Relaxed point defects in BN (F-43m)

Each is one defect in a periodic cell, named by the atoms that it adds and removes. Nearby atoms may have rearranged, and its site needn't be the most stable one. Unless it was free, the lattice is the bulk crystal's, which may come from another functional.

One N vacancy (64 B and 63 N atoms, charge +3), relaxed in r2SCAN:
127
Lattice="-7.2195 0 7.2195 0 7.2195 7.2195 -7.2195 7.2195 0" pbc="T T T"
B -1.833 3.637 1.831
B -3.577 5.383 1.831
B -0.2 2.007 2.008
B -5.21 7.016 2.007
N -2.709 2.708 2.711
N -4.506 4.507 2.71
N -6.309 6.331 2.691
N -8.104 8.125 2.692
B -1.832 1.826 3.641
B -3.605 3.61 3.613
B -0.022 3.638 3.641
B -9.02 5.414 3.609
B -5.388 5.384 3.64
B -1.804 5.41 3.614
B -7.208 7.226 3.628
B -3.578 7.194 3.641
B -5.422 9.012 3.628
N -4.506 2.709 4.507
N -6.312 4.51 4.511
N -2.705 4.51 4.512
N -8.114 6.321 4.507
N -4.506 6.311 4.516
N -9.924 8.12 4.511
N -6.315 8.12 4.513
N -8.123 9.928 4.515
B -3.578 1.826 5.387
B -9.02 3.607 5.416
B -5.388 3.636 5.387
B -10.827 5.413 5.416
B -7.216 5.418 5.42
B -3.605 5.411 5.415
B -0.021 5.383 5.386
B -9.016 7.218 5.421
B -5.413 7.219 5.427
B -1.832 7.195 5.388
B -7.216 9.021 5.428
B -3.613 9.023 5.421
B -9.023 10.829 5.415
B -5.41 10.821 5.421
N -6.31 2.69 6.331
N -8.113 4.506 6.322
N -4.507 4.514 6.312
N -9.93 6.321 6.321
N -6.313 6.316 6.316
N -2.708 6.311 6.313
N -11.744 8.124 6.33
N -8.118 8.121 6.316
N -4.51 8.119 6.317
N -9.92 9.928 6.312
N -6.315 9.926 6.316
N -8.123 11.727 6.313
B -5.211 2.004 7.018
B -0.199 7.016 7.017
B -7.206 3.627 7.229
B -3.578 3.637 7.197
B -9.017 5.419 7.219
B -5.413 5.425 7.222
B -1.831 5.384 7.2
B -10.809 7.227 7.229
B -7.214 7.22 7.224
B -3.618 7.219 7.222
B -9.009 9.021 7.222
B -5.414 9.021 7.222
B -1.82 9.014 7.23
B -7.215 10.816 7.222
B -3.611 10.822 7.221
B -5.42 12.614 7.229
N -8.103 2.691 8.125
N -9.923 4.511 8.122
N -6.315 4.514 8.121
N -11.744 6.331 8.126
N -8.12 6.315 8.122
N -4.51 6.316 8.12
N -9.922 8.12 8.121
N -6.313 8.121 8.12
N -2.707 8.12 8.122
N -11.743 9.911 8.115
N -8.119 9.925 8.12
N -4.51 9.925 8.122
N -9.925 11.73 8.12
N -6.314 11.728 8.121
N -8.104 13.55 8.117
B -5.421 3.627 9.015
B -7.216 5.426 9.025
B -3.612 5.418 9.026
B -9.009 7.219 9.025
B -5.415 7.22 9.023
B -1.821 7.227 9.016
B -10.808 9.014 9.015
B -7.214 9.019 9.023
B -3.619 9.022 9.024
B -9.017 10.823 9.025
B -5.413 10.815 9.024
B -7.207 12.614 9.016
N -8.123 4.514 9.929
N -9.92 6.312 9.93
N -6.315 6.315 9.926
N -11.742 8.115 9.911
N -8.12 8.12 9.927
N -4.51 8.122 9.925
N -13.538 9.911 9.911
N -9.93 9.92 9.92
N -6.313 9.924 9.926
N -11.735 11.725 9.921
N -8.113 11.734 9.92
N -9.92 13.541 9.921
B -5.412 5.418 10.825
B -7.216 7.217 10.818
B -3.613 7.218 10.825
B -9.018 9.024 10.825
B -5.413 9.021 10.818
B -10.827 10.827 10.83
B -7.216 10.822 10.825
N -8.124 6.312 11.728
N -9.924 8.119 11.731
N -6.315 8.12 11.728
N -11.734 9.918 11.724
N -8.113 9.919 11.735
N -13.534 11.728 11.731
N -9.923 11.73 11.731
N -11.734 13.54 11.736
B -5.422 7.226 12.616
B -7.208 9.013 12.616
N -8.105 8.116 13.55
N -9.918 9.919 13.541
N -11.734 11.735 13.542
N -13.539 13.549 13.55

One N vacancy (64 B and 63 N atoms, charge -3), loosely relaxed in r2SCAN:
127
Lattice="-7.2195 0 7.2195 0 7.2195 7.2195 -7.2195 7.2195 0" pbc="T T T"
B -5.465 7.052 1.697
B -3.596 1.796 1.802
B -5.409 3.599 1.809
B -1.825 3.626 1.802
B -7.218 5.411 1.811
B -8.955 7.234 1.771
N -2.703 2.706 2.711
N -4.5 4.486 2.721
N -6.299 6.242 2.744
N -8.056 8.15 2.652
B -5.418 1.79 3.637
B -3.612 3.589 3.634
B -5.416 5.379 3.634
B -1.796 5.431 3.635
B -10.799 7.211 3.596
B -7.19 7.217 3.569
B -3.649 7.22 3.577
B -8.98 9.019 3.58
N -4.516 2.684 4.533
N -6.318 4.475 4.532
N -2.705 4.51 4.529
N -8.104 6.314 4.484
N -4.515 6.3 4.519
N -9.873 8.117 4.467
N -6.314 8.12 4.501
N -8.113 9.941 4.519
B -7.221 5.405 5.401
B -3.608 5.407 5.437
B -12.569 7.23 5.446
B -9.007 7.209 5.388
B -5.413 7.215 5.407
B -10.823 8.974 5.432
B -7.216 9.024 5.406
B -9.02 10.835 5.437
B -5.445 3.544 5.477
N -11.597 8.024 6.22
N -8.139 4.533 6.295
N -4.527 4.491 6.332
N -9.889 6.291 6.292
N -6.318 6.314 6.31
N -2.706 6.322 6.325
N -8.114 8.117 6.309
N -4.515 8.124 6.308
N -9.922 9.92 6.325
N -6.31 9.924 6.31
N -8.101 11.749 6.333
N -6.419 2.702 6.351
B -7.266 3.63 7.205
B -12.582 5.39 7.205
B -9.025 5.412 7.201
B -5.42 5.406 7.227
B -10.821 7.213 7.175
B -7.22 7.215 7.216
B -3.596 7.223 7.221
B -9.033 9.018 7.221
B -5.408 9.024 7.217
B -10.875 10.78 7.236
B -7.207 10.834 7.226
B -8.974 12.68 7.235
B -6.103 1.686 7.577
B -13.745 7.333 7.578
N -8.199 2.788 8.11
N -9.924 4.51 8.119
N -6.33 4.527 8.122
N -11.652 6.233 8.11
N -8.124 6.319 8.119
N -4.51 6.319 8.119
N -9.927 8.114 8.112
N -6.315 8.12 8.118
N -2.701 8.126 8.112
N -8.118 9.921 8.119
N -4.503 9.921 8.118
N -9.923 11.729 8.124
N -6.299 11.714 8.123
N -11.781 9.906 8.162
N -8.066 13.555 8.159
B -7.164 1.97 8.915
B -10.805 5.395 9.021
B -7.219 5.422 9.03
B -9.035 7.223 9.022
B -5.408 7.219 9.029
B -10.892 9.005 8.991
B -7.22 9.022 9.03
B -12.631 10.83 9.03
B -9.036 10.822 9.02
B -10.811 12.637 9.019
N -8.129 4.534 9.94
N -9.925 6.312 9.932
N -6.314 6.325 9.929
N -11.793 8.092 9.871
N -8.125 8.121 9.924
N -4.504 8.118 9.926
N -9.947 9.915 9.908
N -6.314 9.917 9.929
N -11.724 11.748 9.919
N -8.123 11.712 9.92
N -9.901 13.544 9.907
N -13.551 9.999 9.963
B -12.659 9.026 10.788
B -9.048 9.028 10.815
B -10.834 10.828 10.806
B -7.233 10.816 10.831
B -12.615 12.644 10.83
B -9.015 12.632 10.806
B -7.212 3.643 10.855
B -7.211 7.232 10.856
N -9.977 8.123 11.684
N -11.743 9.925 11.704
N -8.146 9.94 11.695
N -9.925 11.73 11.703
N -11.703 13.52 11.695
N -8.112 6.336 11.752
N -6.313 8.119 11.75
N -13.528 11.766 11.752
B -9.026 7.267 12.65
B -10.839 9.031 12.608
B -12.628 10.833 12.62
B -9.035 10.832 12.611
B -10.813 12.629 12.611
B -7.278 9.009 12.664
B -14.403 12.695 12.696
N -8.251 8.216 13.438
N -9.959 9.951 13.512
N -11.71 11.707 13.512
N -13.429 13.537 13.571
B -9.027 9.027 14.393
B -10.824 10.829 14.42

One N vacancy (64 B and 63 N atoms, charge -2, atomic moments summing to 0.7 μB), loosely relaxed in r2SCAN:
127
Lattice="-7.2195 0 7.2195 0 7.2195 7.2195 -7.2195 7.2195 0" pbc="T T T"
B -5.476 7.056 1.687
B -3.595 1.799 1.802
B -7.212 5.392 1.821
B -8.961 7.238 1.779
N -8.051 8.148 2.646
N -2.701 2.706 2.711
N -4.5 4.488 2.718
N -6.302 6.248 2.735
B -5.415 1.792 3.63
B -3.61 3.592 3.63
B -5.41 5.382 3.63
B -1.8 5.429 3.63
B -10.804 7.216 3.598
B -7.193 7.219 3.572
B -3.645 7.215 3.583
B -8.983 9.025 3.582
N -4.515 2.688 4.531
N -6.318 4.484 4.528
N -2.705 4.51 4.526
N -8.108 6.319 4.486
N -4.514 6.304 4.518
N -9.888 8.119 4.479
N -6.314 8.12 4.499
N -8.115 9.936 4.518
B -7.22 5.412 5.401
B -3.605 5.41 5.431
B -12.587 7.226 5.438
B -9.014 7.213 5.394
B -5.412 7.218 5.408
B -10.836 8.984 5.437
B -7.216 9.023 5.408
B -9.024 10.831 5.432
B -5.435 3.562 5.459
N -6.395 2.71 6.346
N -8.137 4.535 6.295
N -4.523 4.498 6.328
N -9.903 6.298 6.296
N -6.317 6.317 6.309
N -2.698 6.321 6.325
N -11.658 8.047 6.263
N -8.119 8.118 6.309
N -4.51 8.122 6.31
N -9.931 9.919 6.325
N -6.311 9.924 6.309
N -8.105 11.741 6.328
B -7.262 3.642 7.206
B -12.585 5.379 7.206
B -9.027 5.418 7.206
B -5.418 5.414 7.225
B -10.831 7.21 7.186
B -7.22 7.219 7.215
B -3.594 7.224 7.22
B -9.035 9.016 7.22
B -5.409 9.021 7.215
B -10.871 10.79 7.227
B -7.21 10.826 7.225
B -8.977 12.67 7.226
B -5.936 1.789 7.559
B -13.914 7.232 7.557
N -8.18 2.782 8.109
N -9.924 4.511 8.118
N -6.329 4.533 8.122
N -11.669 6.239 8.109
N -8.125 6.322 8.117
N -4.507 6.322 8.119
N -9.935 8.114 8.114
N -6.314 8.12 8.118
N -2.694 8.126 8.114
N -8.122 9.918 8.118
N -4.504 9.918 8.117
N -9.924 11.73 8.12
N -6.299 11.708 8.122
N -11.805 9.897 8.152
N -8.043 13.562 8.153
B -7.153 1.966 8.907
B -9.04 3.626 9.023
B -5.416 3.628 9.04
B -10.808 5.394 9.023
B -7.222 5.427 9.03
B -9.034 7.223 9.022
B -5.409 7.221 9.028
B -10.887 9.002 8.999
B -7.22 9.02 9.028
B -9.036 10.819 9.019
B -5.406 10.813 9.03
B -10.812 12.641 9.018
N -8.128 4.533 9.938
N -9.927 6.315 9.93
N -6.314 6.325 9.929
N -11.796 8.092 9.867
N -8.126 8.12 9.925
N -4.503 8.12 9.925
N -9.949 9.914 9.906
N -6.315 9.915 9.929
N -8.124 11.71 9.921
N -11.724 11.75 9.921
N -9.899 13.545 9.906
N -13.545 9.994 9.955
B -7.219 3.638 10.849
B -7.213 7.229 10.849
B -12.655 9.022 10.791
B -9.044 9.024 10.818
B -10.833 10.827 10.81
B -7.227 10.815 10.832
B -12.621 12.644 10.832
B -9.015 12.633 10.81
N -8.113 6.333 11.75
N -9.959 8.121 11.699
N -6.314 8.12 11.745
N -11.74 9.922 11.705
N -8.138 9.933 11.705
N -9.924 11.73 11.706
N -13.531 11.757 11.747
N -11.71 13.526 11.704
B -10.834 9.027 12.613
B -12.628 10.829 12.62
B -9.031 10.831 12.613
B -10.817 12.629 12.614
B -9.011 7.255 12.656
B -7.26 9.015 12.657
B -14.414 12.678 12.679
N -8.19 8.193 13.482
N -9.945 9.942 13.515
N -11.71 11.705 13.515
N -13.453 13.53 13.566
B -9.017 9.03 14.406
B -10.82 10.823 14.426

One B vacancy (63 B and 64 N atoms, charge -2, atomic moments summing to 0.7 μB), loosely relaxed in r2SCAN:
127
Lattice="-7.2195 0 7.2195 0 7.2195 7.2195 -7.2195 7.2195 0" pbc="T T T"
N -2.706 2.705 2.704
N -4.513 4.513 2.704
N -6.319 6.319 2.708
N -8.119 8.119 2.708
B -3.609 3.609 3.609
B -5.419 5.42 3.605
B -7.219 7.219 3.6
B -9.019 9.019 3.605
N -4.513 2.705 4.512
N -6.317 4.512 4.511
N -2.706 4.513 4.512
N -8.123 6.316 4.512
N -4.511 6.318 4.511
N -9.928 8.12 4.511
N -6.316 8.122 4.512
N -8.121 9.926 4.511
B -5.42 3.602 5.422
B -7.221 5.412 5.413
B -3.6 5.423 5.421
B -9.028 7.217 5.414
B -5.41 7.222 5.413
B -10.839 9.015 5.423
B -7.217 9.026 5.413
B -9.018 10.834 5.421
N -6.32 2.708 6.318
N -8.123 4.513 6.314
N -4.51 4.513 6.316
N -9.929 6.316 6.315
N -6.316 6.317 6.316
N -2.701 6.32 6.319
N -11.737 8.117 6.319
N -8.122 8.121 6.316
N -4.51 8.122 6.315
N -9.927 9.925 6.317
N -6.315 9.925 6.314
N -8.118 11.729 6.317
B -7.22 3.598 7.22
B -9.028 5.412 7.217
B -5.411 5.412 7.222
B -10.846 7.218 7.22
B -7.219 7.219 7.22
B -3.593 7.219 7.219
B -12.667 8.996 7.237
B -9.027 9.025 7.222
B -5.411 9.026 7.217
B -10.829 10.828 7.227
B -7.219 10.84 7.22
B -8.991 12.66 7.233
N -8.119 2.71 8.118
N -9.927 4.513 8.118
N -6.315 4.514 8.121
N -11.736 6.32 8.117
N -8.122 6.317 8.12
N -4.51 6.316 8.12
N -9.928 8.122 8.121
N -6.316 8.12 8.119
N -2.702 8.118 8.116
N -11.723 9.937 8.124
N -8.123 9.924 8.121
N -4.511 9.925 8.118
N -9.934 11.722 8.122
N -6.318 11.728 8.118
N -13.469 8.204 8.207
N -8.187 13.454 8.204
B -9.019 3.605 9.017
B -10.837 5.422 9.016
B -7.218 5.413 9.028
B -12.662 7.239 8.999
B -9.027 7.221 9.027
B -5.411 7.217 9.027
B -14.423 9.006 9.004
B -10.834 9.027 9.028
B -7.221 9.025 9.027
B -3.601 9.017 9.016
B -12.631 10.827 9.028
B -9.026 10.831 9.028
B -5.419 10.833 9.018
B -10.823 12.631 9.027
B -7.231 12.651 9.004
B -8.995 14.423 8.998
N -8.121 4.513 9.924
N -9.928 6.319 9.924
N -6.315 6.316 9.924
N -11.723 8.125 9.936
N -8.122 8.122 9.925
N -4.51 8.12 9.924
N -13.533 9.94 9.938
N -9.928 9.927 9.925
N -6.317 9.925 9.925
N -11.73 11.732 9.925
N -8.124 11.718 9.937
N -9.934 13.534 9.934
B -9.018 5.422 10.836
B -10.828 7.23 10.83
B -7.219 7.218 10.844
B -12.63 9.028 10.827
B -9.027 9.027 10.835
B -5.421 9.016 10.837
B -14.43 10.83 10.829
B -10.829 10.829 10.83
B -7.227 10.828 10.83
B -12.632 12.63 10.836
B -9.027 12.63 10.826
B -10.829 14.428 10.83
N -8.119 6.319 11.729
N -9.937 8.123 11.718
N -6.32 8.118 11.729
N -11.73 9.927 11.73
N -8.123 9.941 11.715
N -13.536 11.716 11.716
N -9.927 11.731 11.729
N -11.721 13.534 11.718
B -10.821 9.027 12.631
B -12.63 10.835 12.63
B -9.027 10.823 12.631
B -10.837 12.63 12.631
B -8.986 7.248 12.666
B -7.245 8.995 12.662
B -14.413 12.662 12.661
B -12.673 14.41 12.667
N -8.185 8.198 13.466
N -9.938 9.94 13.533
N -11.72 11.718 13.534
N -13.476 13.46 13.468
B -8.99 8.996 14.408
B -10.828 10.829 14.426
B -12.667 12.661 14.409

One interstitial N atom (64 B and 65 N atoms, charge +3), loosely relaxed in r2SCAN:
129
Lattice="-7.2195 0 7.2195 0 7.2195 7.2195 -7.2195 7.2195 0" pbc="T T T"
B -1.804 1.807 0.016
B -0.093 0.069 0.093
B -3.543 3.518 0.093
B -5.391 5.438 0.254
B -1.813 0.008 1.813
B -3.603 1.798 1.813
B -0.016 1.804 1.802
B -5.407 3.601 1.844
B -1.807 3.595 1.801
B -7.23 5.424 1.844
B -3.593 5.411 1.834
B -5.419 7.238 1.833
N -2.705 2.71 2.702
N -4.506 4.515 2.712
N -6.315 6.325 2.712
N -8.121 8.125 2.702
B -0.11 3.502 3.523
B -3.578 0.033 3.58
B -5.405 1.822 3.599
B -1.815 1.796 3.601
B -7.215 3.615 3.615
B -3.613 3.609 3.614
B -9.009 5.425 3.6
B -5.415 5.416 3.622
B -1.833 5.411 3.595
B -7.221 7.217 3.614
B -3.611 7.219 3.613
B -5.419 8.997 3.594
N -4.508 2.713 4.507
N -6.315 4.516 4.511
N -2.712 4.514 4.505
N -8.118 6.323 4.507
N -4.51 6.32 4.509
N -9.913 8.136 4.503
N -6.315 8.119 4.505
N -8.122 9.927 4.513
B -5.349 0.074 5.352
B -7.207 1.82 5.408
B -3.598 1.822 5.407
B -9.011 3.622 5.408
B -5.411 3.616 5.413
B -1.841 3.601 5.408
B -7.214 5.419 5.413
B -3.62 5.416 5.415
B -0.241 5.428 5.38
B -10.756 5.482 5.352
B -9.008 7.232 5.407
B -5.414 7.21 5.415
B -1.832 7.235 5.421
B -7.23 8.988 5.408
B -3.595 8.998 5.42
B -5.405 10.587 5.377
N -6.315 2.71 6.314
N -8.121 4.516 6.313
N -4.511 4.516 6.314
N -9.912 6.333 6.308
N -6.314 6.319 6.314
N -2.712 6.323 6.315
N -11.716 8.139 6.308
N -8.118 8.124 6.313
N -4.507 8.118 6.315
N -9.925 9.932 6.312
N -6.315 9.895 6.31
N -8.154 11.736 6.311
B -5.408 1.82 7.209
B -7.212 3.618 7.212
B -3.614 3.616 7.216
B -9.01 5.422 7.209
B -5.411 5.418 7.215
B -1.838 5.423 7.229
B -10.805 7.245 7.207
B -7.214 7.216 7.216
B -3.612 7.218 7.222
B -9.019 9.031 7.215
B -5.407 8.991 7.228
B -7.219 10.831 7.22
N -8.12 2.71 8.118
N -9.935 4.512 8.112
N -6.315 4.515 8.12
N -8.12 6.316 8.121
N -4.508 6.322 8.117
N -13.538 8.115 8.112
N -9.92 8.13 8.117
N -6.313 8.125 8.117
N -2.704 8.127 8.119
N -11.734 9.929 8.121
N -8.111 9.939 8.111
N -4.517 9.928 8.121
N -9.925 11.737 8.117
N -8.12 13.534 8.12
N -11.71 6.34 8.153
N -6.314 11.736 8.16
B -5.408 3.624 9.011
B -7.206 5.422 9.011
B -3.598 5.425 9.01
B -9.018 7.225 9.019
B -5.405 7.232 9.009
B -10.825 9.032 9.02
B -7.214 9.03 9.021
B -9.019 10.837 9.02
N -8.114 4.512 9.932
N -9.924 6.316 9.923
N -6.307 6.331 9.915
N -11.733 8.125 9.924
N -8.117 8.128 9.921
N -4.503 8.135 9.913
N -13.538 9.937 9.933
N -9.921 9.933 9.92
N -6.313 9.931 9.925
N -11.719 11.743 9.915
N -8.119 11.737 9.926
N -9.915 13.546 9.913
B -5.35 5.48 10.764
B -7.205 7.243 10.807
B -9.019 9.031 10.826
B -10.807 10.844 10.807
N -8.151 6.338 11.709
N -9.924 8.125 11.733
N -6.307 8.137 11.716
N -11.712 9.899 11.709
N -8.121 9.929 11.732
N -9.914 11.742 11.717
N -11.684 13.586 11.685
N -13.436 11.832 11.756
N -13.058 12.21 13.089
N -11.728 11.837 13.443
N -13.435 13.54 13.441
N -8.112 8.115 13.534
N -9.936 9.938 13.535

One interstitial N atom (64 B and 65 N atoms, charge -1), relaxed in r2SCAN:
129
Lattice="-7.2195 0 7.2195 0 7.2195 7.2195 -7.2195 7.2195 0" pbc="T T T"
B -0.211 1.828 1.829
B -5.418 3.62 1.808
B -1.843 3.633 1.802
B -7.225 5.439 1.788
N -2.733 2.716 2.717
N -4.51 4.514 2.707
N -6.298 6.351 2.673
N -8.227 8.127 2.773
B -5.418 1.806 3.622
B -1.842 1.8 3.635
B -7.217 3.614 3.616
B -3.622 3.613 3.615
B -9.025 5.414 3.611
B -5.417 5.426 3.598
B -7.225 7.237 3.586
B -7.217 10.817 3.599
N -4.51 2.707 4.514
N -6.313 4.512 4.511
N -2.707 4.511 4.511
N -8.113 6.313 4.502
N -4.511 6.315 4.508
N -9.927 8.119 4.511
N -6.317 8.122 4.499
N -8.123 9.927 4.508
B -7.225 1.786 5.442
B -9.025 3.61 5.415
B -5.417 3.598 5.427
B -10.829 5.413 5.415
B -7.217 5.409 5.411
B -3.622 5.41 5.411
B -12.629 7.237 5.442
B -9.011 7.215 5.405
B -5.418 7.217 5.404
B -1.844 7.222 5.391
B -10.79 9.02 5.391
B -7.216 9.025 5.405
B -3.623 9.027 5.406
B -9.012 10.832 5.411
B -7.217 12.645 5.427
N -11.627 8.127 6.249
N -6.297 2.673 6.349
N -8.113 4.502 6.314
N -4.51 4.509 6.314
N -9.896 6.304 6.303
N -6.315 6.312 6.312
N -2.733 6.306 6.306
N -8.111 8.12 6.311
N -4.523 8.122 6.311
N -9.901 9.936 6.306
N -6.318 9.93 6.312
N -8.124 11.733 6.315
B -7.224 3.583 7.239
B -12.629 5.439 7.239
B -9.011 5.404 7.216
B -5.417 5.402 7.219
B -1.843 5.39 7.223
B -10.781 7.202 7.204
B -7.215 7.214 7.217
B -3.623 7.214 7.215
B -0.213 7.196 7.196
B -12.422 9.047 7.196
B -9.011 9.028 7.216
B -5.419 9.028 7.217
B -1.853 9.04 7.204
B -7.216 10.839 7.219
B -3.622 10.838 7.216
B -10.791 10.853 7.224
N -8.226 2.774 8.128
N -9.926 4.511 8.12
N -6.317 4.499 8.121
N -11.627 6.249 8.128
N -8.112 6.31 8.121
N -4.522 6.311 8.121
N -14.19 8.12 8.122
N -12.883 8.122 8.122
N -9.9 8.121 8.121
N -6.317 8.121 8.121
N -2.734 8.121 8.121
N -8.112 9.931 8.122
N -4.523 9.932 8.12
N -11.627 9.991 8.116
N -9.927 11.731 8.123
N -6.318 11.743 8.12
N -8.226 13.47 8.116
B -10.791 5.389 9.021
B -7.215 5.403 9.027
B -12.423 7.195 9.047
B -9.011 7.214 9.03
B -5.419 7.215 9.029
B -1.853 7.202 9.042
B -10.781 9.04 9.042
B -7.215 9.027 9.029
B -3.623 9.028 9.03
B -12.628 10.802 9.007
B -9.012 10.839 9.029
B -10.842 12.623 9.028
N -8.124 4.509 9.926
N -9.901 6.306 9.935
N -6.318 6.313 9.93
N -8.111 8.122 9.931
N -4.523 8.121 9.932
N -13.556 9.892 9.892
N -9.897 9.939 9.939
N -6.316 9.93 9.93
N -11.74 11.722 9.929
N -8.113 11.74 9.929
N -9.957 13.523 9.939
N -11.626 8.114 9.992
B -9.013 5.41 10.834
B -7.216 7.217 10.842
B -12.628 9.005 10.804
B -9.011 9.027 10.84
B -10.829 10.829 10.83
B -12.636 12.628 10.836
B -10.842 14.434 10.84
B -10.791 7.222 10.855
N -8.124 6.315 11.733
N -9.927 8.124 11.731
N -6.317 8.121 11.743
N -11.74 9.928 11.721
N -8.114 9.929 11.741
N -13.54 11.731 11.731
N -9.927 11.731 11.731
N -11.741 13.533 11.741
B -12.636 10.833 12.63
N -8.227 8.116 13.468
N -9.957 9.939 13.522
N -11.74 11.74 13.533
N -13.557 13.569 13.57

One interstitial N atom (64 B and 65 N atoms, charge -3), loosely relaxed in r2SCAN:
129
Lattice="-7.2195 0 7.2195 0 7.2195 7.2195 -7.2195 7.2195 0" pbc="T T T"
B -3.616 3.617 0.049
B -5.407 5.409 0.049
N -2.708 2.708 2.707
N -4.511 4.512 2.708
N -6.317 6.318 2.707
N -8.122 8.122 2.707
B -3.614 0.051 3.617
B -3.608 3.608 3.609
B -0.049 3.615 3.616
B -8.975 5.41 3.617
B -5.416 5.417 3.608
B -7.221 7.222 3.621
B -9.023 9.023 3.621
B -5.41 8.977 3.616
N -4.511 2.71 4.512
N -6.315 4.514 4.512
N -2.709 4.512 4.511
N -8.099 6.337 4.513
N -4.513 6.315 4.512
N -9.907 8.144 4.513
N -6.335 8.102 4.513
N -8.144 9.909 4.513
B -5.406 0.047 5.408
B -8.977 3.619 5.409
B -5.416 3.609 5.417
B -7.221 5.421 5.421
B -3.607 5.417 5.417
B -0.046 5.407 5.408
B -9.028 7.216 5.43
B -5.42 7.223 5.42
B -10.823 9.023 5.421
B -7.216 9.03 5.43
B -3.618 8.98 5.408
B -9.022 10.824 5.421
N -6.316 2.709 6.317
N -8.099 4.514 6.335
N -4.512 4.513 6.314
N -9.901 6.343 6.342
N -6.317 6.319 6.318
N -2.708 6.317 6.317
N -11.73 8.144 6.334
N -8.122 8.123 6.321
N -4.514 8.103 6.334
N -9.926 9.927 6.318
N -6.343 9.902 6.343
N -8.143 11.73 6.334
B -7.22 3.621 7.223
B -9.029 5.429 7.216
B -5.419 5.42 7.223
B -10.816 7.215 7.217
B -7.224 7.224 7.226
B -3.62 7.223 7.222
B -12.624 9.023 7.222
B -9.021 9.021 7.227
B -5.428 9.031 7.217
B -10.824 10.826 7.223
B -7.214 10.816 7.217
B -9.022 12.625 7.222
N -8.123 2.709 8.119
N -9.908 4.515 8.144
N -6.334 4.515 8.101
N -11.73 6.336 8.144
N -8.122 6.32 8.122
N -4.513 6.336 8.1
N -13.536 8.121 8.12
N -9.924 8.123 8.123
N -6.32 8.122 8.122
N -2.708 8.123 8.121
N -11.731 9.911 8.1
N -8.123 9.924 8.123
N -4.513 9.91 8.143
N -9.909 11.732 8.1
N -6.335 11.731 8.143
N -8.12 13.536 8.12
B -9.023 3.62 9.024
B -5.409 3.616 8.979
B -10.824 5.421 9.024
B -7.215 5.428 9.031
B -3.616 5.409 8.98
B -12.623 7.222 9.024
B -9.019 7.225 9.022
B -5.427 7.217 9.031
B -14.434 9.031 9.03
B -10.817 9.03 9.031
B -7.224 9.02 9.022
B -3.621 9.025 9.024
B -9.029 10.817 9.031
B -5.42 10.825 9.024
B -7.22 12.624 9.024
B -9.03 14.433 9.03
N -11.733 11.733 9.689
N -8.144 4.514 9.908
N -9.925 6.32 9.926
N -6.34 6.341 9.902
N -11.73 8.101 9.908
N -8.122 8.122 9.924
N -4.513 8.146 9.908
N -13.539 9.925 9.924
N -9.904 9.904 9.903
N -6.318 9.927 9.926
N -8.1 11.731 9.908
N -9.925 13.539 9.925
B -9.022 5.42 10.826
B -10.825 7.222 10.827
B -7.213 7.214 10.817
B -9.029 9.031 10.817
B -5.419 9.023 10.826
B -7.221 10.826 10.827
B -10.912 10.909 10.91
B -12.552 12.557 10.907
N -8.143 6.336 11.73
N -9.908 8.102 11.729
N -6.335 8.144 11.73
N -11.734 9.689 11.728
N -8.101 9.91 11.731
N -13.777 11.728 11.73
N -11.731 11.736 11.738
N -9.686 11.735 11.73
N -11.729 13.781 11.727
B -9.023 7.221 12.625
B -7.22 9.024 12.625
B -12.557 10.911 12.555
B -10.903 12.555 12.557
N -8.122 8.123 13.534
N -9.927 9.928 13.535
N -13.535 13.536 13.534
N -11.731 11.732 13.78
B -9.032 9.031 14.433
B -14.432 14.433 14.431
